FrCrSe2 (R-3m)

The starting structure is a guess, made by putting other elements into another crystal's structure, with its cell estimated from like compounds, by learned potentials and a fit to DFT's volumes.

How was it computed?
Our DFT code relaxed the cell in r2SCAN, with our DFT code's soft PAW datasets, plane waves to 500 eV, Gaussian smearing of 0.02 eV. That geometry also served for the hybrid HSE06 (VASP) and r2SCAN+SOC (VASP). A copy was also relaxed with PBEsol (our DFT code).

Computing times, on virtual CPUs of a shared AMD EPYC server
Method | k-points | One run
r2SCAN (our DFT code) | 9×9×9 | 80 s on 1 CPU
r2SCAN (VASP) | 9×9×9 | not given
PBEsol (our DFT code) | 9×9×9 | 91 s on 1 CPU
r2SCAN+SOC (VASP) | 9×9×9 | not given
LAK (VASP) | 9×9×9 | not given
OFR2 (VASP) | 9×9×9 | not given
HISS (our DFT code) | 4×4×4 | 48 s on 2 CPUs
HSE06 (VASP) | 4×4×4 | not given
One run is the wall time to compute the 4-atom cell from scratch, at fixed geometry with those k-points, plus any analysis of its bands, orbitals and charges, which differs between methods. Semilocal runs correct the energies, forces and stresses of HISS (our DFT code) and HSE06 (VASP) for a coarse k-mesh, and a single run's time leaves them out.

The HSE06 k-mesh is coarse, which can put its gap about 0.1 eV off. Bulk FrCrSe2 was computed with parallel spins. At its relaxed geometry under PBEsol, the lower of two antiparallel starts ends within 15 meV per magnetic atom, so the true order is left open.

Where are the atoms?
The crystal is trigonal (R-3m). Its primitive cell in POSCAR format:
FrCrSe2
1.0
-3.9242 0 0
1.9621 -3.3984 0
1.9621 1.1328 8.1739
Cr Se Fr
1 2 1
Direct
0 0.5 0.5
0.4395 0.2198 0.6593
0.5605 0.7802 0.3407
0 0 0

Cr has 6 Se at 2.61 Å.

What is known of its stability?
At 0 K, PBEsol finds no imaginary vibration at the zone centre.

What does the calculation predict?
Property | r2SCAN | HSE06 | PBEsol | r2SCAN+SOC
Band gap (eV) | 1.15 | 1.47 | 0.75 | 0.94
Formation energy (eV/atom) | −1.011 | n/a | −0.693 | n/a
Spin moment per atom (μB) | 0.75 | 0.75 | 0.75 | 0.75
Volume per atom (Å³) | 27.25 | n/a | 25.86 | n/a
Bulk modulus (GPa) | n/a | n/a | 48 | n/a
Harmonic-mean electron mass (m_e) | 0.372 | 0.328 | n/a | n/a
Harmonic-mean hole mass (m_e) | 0.59 | 0.49 | 0.96 | n/a
Shear modulus (GPa) | n/a | n/a | 29 | n/a

In r2SCAN the valence edge is mainly Se p.